Relaxed structures: Im-3m Na(110) on Pm-3m CoAl(111)

10 cells of Na(110) on 9 of CoAl(111), with [1-13] along [1-21]; the film is strained by +1.0% and −1.1% in the plane and +0.1% along its normal. The learned potential PET-MAD placed the film on the substrate, for up to three pairs of terminations. DFT then relaxed up to 6 Å on each side of the interface, with the rest of the substrate held and the rest of the film rigid, and the same atoms of each slab alone.

The interface (Al72Co72Na40), relaxed in r2SCAN+rVV10:
184
Lattice="0 6.899 0 -17.9242 -3.4495 0 0 0 35.84" pbc="T T F"
Al -15.934 0 6.582
Al -11.95 0 6.582
Al -7.967 0 6.582
Al -3.984 0 6.582
Al -0.001 -0.001 6.582
Al -13.942 3.449 6.582
Al -9.959 3.449 6.582
Al -5.976 3.449 6.582
Al -1.992 3.449 6.582
Co -13.941 -1.151 7.42
Co -9.958 -1.151 7.42
Co -15.933 2.298 7.42
Co -11.95 2.298 7.42
Co -7.966 2.298 7.42
Co -3.983 2.298 7.42
Co 0 2.298 7.42
Co -5.975 5.748 7.42
Co -1.992 5.748 7.42
Al -15.934 -2.299 8.088
Al -11.95 -2.299 8.088
Al -13.942 1.15 8.088
Al -9.959 1.15 8.088
Al -5.976 1.15 8.088
Al -1.992 1.15 8.088
Al -7.967 4.6 8.088
Al -3.984 4.6 8.088
Al -0.001 4.6 8.088
Co -15.932 0.001 9.017
Co -11.949 0.001 9.017
Co -7.966 0.001 9.017
Co -3.983 0.001 9.017
Co 0 0.001 9.017
Co -13.941 3.45 9.017
Co -9.958 3.45 9.017
Co -5.974 3.45 9.017
Co -1.991 3.45 9.017
Al -13.941 -1.149 9.784
Al -9.958 -1.149 9.784
Al -5.975 -1.149 9.784
Al -15.933 2.3 9.784
Al -11.95 2.3 9.784
Al -7.966 2.3 9.784
Al -3.983 2.3 9.784
Al 0 2.3 9.784
Al -1.992 5.75 9.784
Co -15.933 -2.3 10.604
Co -11.949 -2.3 10.604
Co -13.941 1.15 10.604
Co -9.958 1.15 10.604
Co -5.975 1.15 10.604
Co -1.992 1.15 10.604
Co -7.966 4.599 10.604
Co -3.983 4.599 10.604
Co 0 4.599 10.604
Al -15.934 0 11.409
Al -11.95 0 11.409
Al -7.967 0 11.409
Al -3.984 0 11.409
Al -0.001 -0.001 11.409
Al -13.942 3.449 11.409
Al -9.959 3.449 11.409
Al -5.976 3.449 11.409
Al -1.992 3.449 11.409
Co -13.941 -1.15 12.213
Co -9.958 -1.15 12.213
Co -5.975 -1.15 12.213
Co -15.933 2.3 12.213
Co -11.949 2.3 12.213
Co -7.966 2.3 12.213
Co -3.983 2.3 12.213
Co 0 2.3 12.213
Co -1.992 5.749 12.213
Al -15.933 -2.3 13.026
Al -11.949 -2.3 13.026
Al -13.941 1.15 13.026
Al -9.958 1.15 13.026
Al -5.975 1.15 13.026
Al -1.992 1.15 13.026
Al -7.966 4.599 13.026
Al -3.983 4.599 13.026
Al 0 4.599 13.026
Co -15.933 0.002 13.829
Co -11.949 0.002 13.83
Co -7.965 0 13.831
Co -3.983 -0.004 13.833
Co -0.001 -0.001 13.836
Co -5.974 3.448 13.828
Co -1.992 3.447 13.83
Co -13.941 3.452 13.832
Co -9.957 3.451 13.83
Al -13.941 -1.145 14.671
Al -9.957 -1.147 14.669
Al -15.934 2.305 14.674
Al -11.949 2.305 14.669
Al -7.966 2.299 14.669
Al -3.984 2.293 14.668
Al 0 2.298 14.673
Al -5.974 5.747 14.671
Al -1.992 5.745 14.671
Co -1.993 1.14 15.449
Co -7.966 4.6 15.45
Co -15.934 -2.295 15.456
Co -11.947 -2.293 15.451
Co -5.974 1.144 15.452
Co -13.94 1.159 15.451
Co -9.957 1.153 15.451
Co -3.983 4.592 15.453
Co -0.002 4.6 15.457
Al -15.935 0.007 16.239
Al -5.974 3.444 16.241
Al -1.993 3.439 16.247
Al -9.953 3.456 16.25
Al -11.949 0.009 16.251
Al -7.964 0.001 16.253
Al -3.987 -0.014 16.265
Al -13.941 3.462 16.255
Al 0.001 6.898 16.274
Co -13.94 -1.132 17.115
Co -9.958 -1.139 17.11
Co -15.931 2.312 17.122
Co -11.939 2.317 17.109
Co -7.963 2.301 17.113
Co -3.99 2.284 17.108
Co 0.002 2.306 17.118
Co -5.974 5.738 17.116
Co -1.997 5.72 17.115
Al -15.947 -2.278 17.948
Al -11.948 -2.281 17.931
Al -5.968 1.132 17.933
Al -2.007 1.106 17.903
Al -13.909 1.188 17.928
Al -9.952 1.16 17.931
Al -7.984 4.608 17.928
Al -3.982 4.566 17.937
Al -0.008 4.612 17.951
Co -11.935 0.019 18.549
Co -15.879 0.062 18.513
Co -1.979 3.342 18.542
Co -6.016 3.449 18.526
Co -9.968 3.459 18.548
Co -7.969 0.004 18.551
Co -3.965 -0.038 18.584
Co -0.038 0.024 18.596
Co -13.94 3.49 18.55
Na -4.304 2.307 20.349
Na -6 5.721 20.349
Na -13.911 -1.065 20.354
Na -9.962 -1.14 20.359
Na -17.536 -0.717 20.426
Na -11.96 2.342 20.36
Na -8.011 2.293 20.355
Na -15.932 2.46 20.364
Na -2.232 5.129 20.463
Na -1.704 0.945 20.945
Na -3.962 -0.511 23.418
Na -7.596 0.049 23.381
Na -11.161 0.58 23.405
Na -14.666 1.207 23.393
Na -5.818 3.245 23.416
Na -9.42 3.76 23.403
Na -12.965 4.34 23.406
Na -0.25 5.516 23.418
Na -16.507 -1.819 23.483
Na -2.217 2.697 23.63
Na -10.291 -1.206 26.392
Na -13.876 -0.516 26.392
Na -17.461 0.174 26.392
Na -1.329 0.519 26.392
Na -4.914 1.209 26.392
Na -8.498 1.899 26.392
Na -12.083 2.589 26.392
Na -15.668 3.279 26.392
Na -3.121 4.314 26.392
Na -6.706 5.003 26.392
Na -12.979 -2.409 29.352
Na -16.564 -1.719 29.352
Na -4.017 -0.684 29.352
Na -7.602 0.006 29.352
Na -11.187 0.696 29.352
Na -14.772 1.385 29.352
Na -2.225 2.42 29.352
Na -5.81 3.11 29.352
Na -9.395 3.8 29.352
Na -0.433 5.525 29.352

The strained slab of Im-3m Na(110) alone (Na40), relaxed in r2SCAN+rVV10:
40
Lattice="0 6.899 0 -17.9242 -3.4495 0 0 0 22.4" pbc="T T F"
Na -10.274 -1.225 6.749
Na -17.479 0.162 6.726
Na -13.879 -0.523 6.793
Na -1.397 0.532 6.818
Na -4.87 1.192 6.808
Na -8.507 1.899 6.777
Na -12.104 2.586 6.806
Na -15.696 3.266 6.763
Na -3.148 4.27 6.81
Na -6.72 5.033 6.836
Na -16.584 -1.697 9.721
Na -11.236 0.653 9.728
Na -14.723 1.412 9.712
Na -5.788 3.088 9.716
Na -9.438 3.805 9.722
Na -13.009 -2.361 9.752
Na -4.038 -0.657 9.825
Na -7.61 -0.022 9.787
Na -2.168 2.474 9.759
Na -0.429 5.535 9.758
Na -10.305 -1.206 12.715
Na -13.89 -0.517 12.715
Na -17.475 0.173 12.715
Na -1.343 0.518 12.715
Na -4.928 1.208 12.715
Na -8.513 1.898 12.715
Na -12.098 2.588 12.715
Na -15.682 3.278 12.715
Na -3.135 4.313 12.715
Na -6.72 5.003 12.715
Na -12.994 -2.41 15.674
Na -16.578 -1.72 15.674
Na -4.031 -0.685 15.674
Na -7.616 0.005 15.674
Na -11.201 0.695 15.674
Na -14.786 1.385 15.674
Na -2.239 2.42 15.674
Na -5.824 3.109 15.674
Na -9.409 3.799 15.674
Na -0.447 5.524 15.674

The interface (Al72Co72Na40), relaxed in r2SCAN+rVV10:
184
Lattice="0 6.899 0 -17.9242 -3.4495 0 0 0 36" pbc="T T F"
Co -15.933 -2.3 6.533
Co -11.95 -2.3 6.533
Co -13.942 1.15 6.533
Co -9.958 1.15 6.533
Co -5.975 1.15 6.533
Co -1.992 1.15 6.533
Co -7.967 4.599 6.533
Co -3.984 4.599 6.533
Co -0.001 4.599 6.533
Al -15.933 0 7.143
Al -11.95 0 7.143
Al -7.966 0 7.143
Al -3.983 0 7.143
Al 0 0 7.143
Al -13.941 3.45 7.143
Al -9.958 3.45 7.143
Al -5.975 3.45 7.143
Al -1.992 3.45 7.143
Co -13.94 -1.15 7.984
Co -9.957 -1.15 7.984
Co -5.974 -1.15 7.984
Co -15.932 2.3 7.984
Co -11.949 2.3 7.984
Co -7.966 2.3 7.984
Co -3.982 2.3 7.984
Co 0.001 2.3 7.984
Co -1.991 5.749 7.984
Al -15.933 -2.3 8.813
Al -11.95 -2.3 8.813
Al -13.941 1.15 8.813
Al -9.958 1.15 8.813
Al -5.975 1.15 8.813
Al -1.992 1.15 8.813
Al -7.967 4.599 8.813
Al -3.983 4.599 8.813
Al 0 4.599 8.813
Co -15.932 0 9.641
Co -11.949 0 9.641
Co -7.966 0 9.641
Co -3.983 0 9.641
Co 0 0 9.641
Co -13.941 3.45 9.641
Co -9.958 3.45 9.641
Co -5.974 3.45 9.641
Co -1.991 3.45 9.641
Al -13.941 -1.15 10.407
Al -9.958 -1.15 10.407
Al -5.975 -1.15 10.407
Al -15.933 2.3 10.407
Al -11.95 2.3 10.407
Al -7.967 2.3 10.407
Al -3.983 2.3 10.407
Al 0 2.3 10.407
Al -1.992 5.749 10.407
Co -15.932 -2.3 11.243
Co -11.949 -2.3 11.243
Co -13.941 1.15 11.243
Co -9.957 1.15 11.243
Co -5.974 1.15 11.243
Co -1.991 1.15 11.243
Co -7.966 4.6 11.243
Co -3.983 4.599 11.243
Co 0.001 4.6 11.243
Al -15.933 0 12.041
Al -11.949 0 12.041
Al -7.966 0 12.041
Al -3.983 0 12.041
Al 0 0 12.041
Al -13.941 3.45 12.041
Al -9.958 3.45 12.041
Al -5.975 3.45 12.041
Al -1.992 3.45 12.041
Co -13.941 -1.15 12.854
Co -9.958 -1.15 12.854
Co -5.975 -1.15 12.854
Co -15.933 2.3 12.854
Co -11.949 2.3 12.854
Co -7.966 2.3 12.854
Co -3.983 2.3 12.854
Co 0 2.3 12.854
Co -1.992 5.749 12.854
Al -15.934 -2.301 13.67
Al -11.95 -2.298 13.664
Al -1.991 1.148 13.672
Al -13.942 1.151 13.667
Al -9.958 1.152 13.665
Al -5.973 1.151 13.666
Al -7.965 4.601 13.665
Al -3.982 4.599 13.668
Al 0 4.598 13.672
Co -15.933 -0.001 14.478
Co -11.949 0.003 14.472
Co -7.965 0.003 14.471
Co -3.982 -0.001 14.477
Co -1.992 3.446 14.479
Co -13.942 3.451 14.475
Co -9.957 3.454 14.47
Co -5.973 3.451 14.474
Co 0 6.896 14.48
Al -13.942 -1.149 15.305
Al -9.957 -1.144 15.3
Al -5.973 -1.148 15.304
Al -15.934 2.297 15.31
Al -11.949 2.305 15.302
Al -7.965 2.305 15.301
Al -3.981 2.297 15.31
Al 0 2.293 15.307
Al -1.99 5.743 15.309
Co -15.933 -2.303 16.08
Co -11.946 -2.293 16.066
Co -1.991 1.141 16.087
Co -13.939 1.153 16.072
Co -9.956 1.158 16.068
Co -5.975 1.153 16.069
Co -7.965 4.606 16.068
Co -3.985 4.597 16.075
Co -0.001 4.59 16.086
Al -15.929 -0.005 16.992
Al -11.945 0.012 16.97
Al -7.967 0.011 16.968
Al -3.984 -0.002 16.982
Al -1.996 3.431 16.99
Al -13.938 3.455 16.978
Al -9.955 3.462 16.968
Al -5.976 3.455 16.974
Al 0.001 6.878 16.998
Co -13.931 -1.147 17.702
Co -9.952 -1.133 17.699
Co -5.98 -1.141 17.708
Co -15.927 2.289 17.712
Co -11.94 2.316 17.702
Co -7.97 2.314 17.703
Co -3.986 2.295 17.719
Co 0.001 2.276 17.702
Co -1.996 5.728 17.711
Al -11.93 -2.274 18.437
Al -13.92 1.163 18.445
Al -9.956 1.168 18.445
Al -5.992 1.166 18.44
Al -7.973 4.616 18.442
Al -15.928 -2.306 18.463
Al -1.982 1.112 18.479
Al -0.008 4.548 18.474
Al -3.996 4.605 18.45
Na -8.01 0.021 20.444
Na -11.95 0.081 20.439
Na -9.973 3.491 20.44
Na -6.083 3.451 20.445
Na -4.238 -0.06 20.467
Na -13.857 3.728 20.457
Na -2.58 3.128 20.569
Na -15.811 1.087 20.675
Na -17.588 -1.505 20.771
Na -1.095 6.035 20.772
Na -14.384 -0.519 23.549
Na -10.748 -1.196 23.603
Na -5.417 1.424 23.601
Na -8.963 1.973 23.613
Na -12.557 2.563 23.584
Na -16.204 3.38 23.612
Na -3.632 4.58 23.634
Na -7.178 5.147 23.614
Na -1.885 0.817 23.698
Na -0.087 3.843 23.712
Na -13.481 -2.27 26.585
Na -17.065 -1.58 26.585
Na -4.519 -0.545 26.585
Na -8.103 0.144 26.585
Na -11.688 0.834 26.585
Na -15.273 1.524 26.585
Na -2.726 2.559 26.585
Na -6.311 3.249 26.585
Na -9.896 3.939 26.585
Na -0.934 5.664 26.585
Na -10.792 -1.059 29.544
Na -14.377 -0.369 29.544
Na -1.83 0.666 29.544
Na -5.415 1.356 29.544
Na -8.999 2.046 29.544
Na -12.584 2.736 29.544
Na -16.169 3.425 29.544
Na -0.037 3.77 29.544
Na -3.622 4.46 29.544
Na -7.207 5.15 29.544
